Relaxed structures: Au7In3 with Pb on 7 of 18 In sites

The cell and atoms relaxed within their starting symmetry. The learned potential PET-MAD chose the sites of any additives.

The crystal (Au42In11Pb7), relaxed in r2SCAN:
60
Lattice="8.9362 -0.3106 -0.2154 -0.4307 12.6529 0.0957 -0.0428 -6.2452 10.816" pbc="T T T"
Au 4.427 -0.047 -0.089
In 2.152 10.241 0.026
Pb 6.751 2.05 0.066
Au 3.144 7.741 0.832
Au 7.195 4.684 1.301
Au 1.079 4.609 1.523
In 4.003 4.863 1.468
Au 5.787 7.138 1.556
Pb 2.375 1.33 1.712
Pb 0.008 7.617 1.673
In 6.494 10.893 1.788
Au 0.582 11.181 2.197
Au 3.531 10.97 2.314
Au 5.535 0.671 2.408
Au 8.413 0.558 2.496
Au 5.565 3.382 3.257
Au 2.386 6.478 3.261
Au 7.245 8.769 3.447
In 4.269 8.599 3.493
In 8.52 3.513 3.558
Au 2.73 3.564 3.687
Au 6.858 5.912 3.932
Au 1.278 9.177 3.992
Au 2.401 -0.818 4.526
Au 5.262 -1.438 4.706
Au 6.966 1.344 4.79
In 4.147 1.324 4.865
Au 0.976 1.645 4.917
Pb 8.336 -1.577 5.066
Au 1.337 5.212 5.57
Pb 4.534 5.223 5.716
In -0.216 7.65 5.807
Au 5.785 8.142 5.795
Au 2.805 7.691 5.861
Au 7.702 4.536 6.277
Au 2.776 2.767 6.753
Pb 3.656 -2.4 7.068
Au 5.927 -0.121 7.074
In 8.436 1.757 7.117
Au 5.687 2.738 7.139
Au 1.761 0.039 7.19
Au 0.589 -2.497 7.618
Au 6.623 -2.693 7.842
Au 7.632 7.533 8.145
Au 0.924 4.259 8.292
Au 4.765 7.372 8.267
Au 3.801 4.58 8.642
Pb 1.753 7.033 8.564
In 6.554 5.032 8.781
In 3.926 1.198 8.872
Au 7.02 1.093 9.495
In 8.409 -1.342 9.595
Au 1.039 1.477 9.636
Au 2.375 -1.097 9.81
Au 5.347 -1.113 9.864
Au 3.858 -3.507 10.08
Au 0.931 -3.562 10.286
Au 8.183 3.454 10.463
Au 8.754 -6.397 10.581
Au 5.294 3.079 10.608
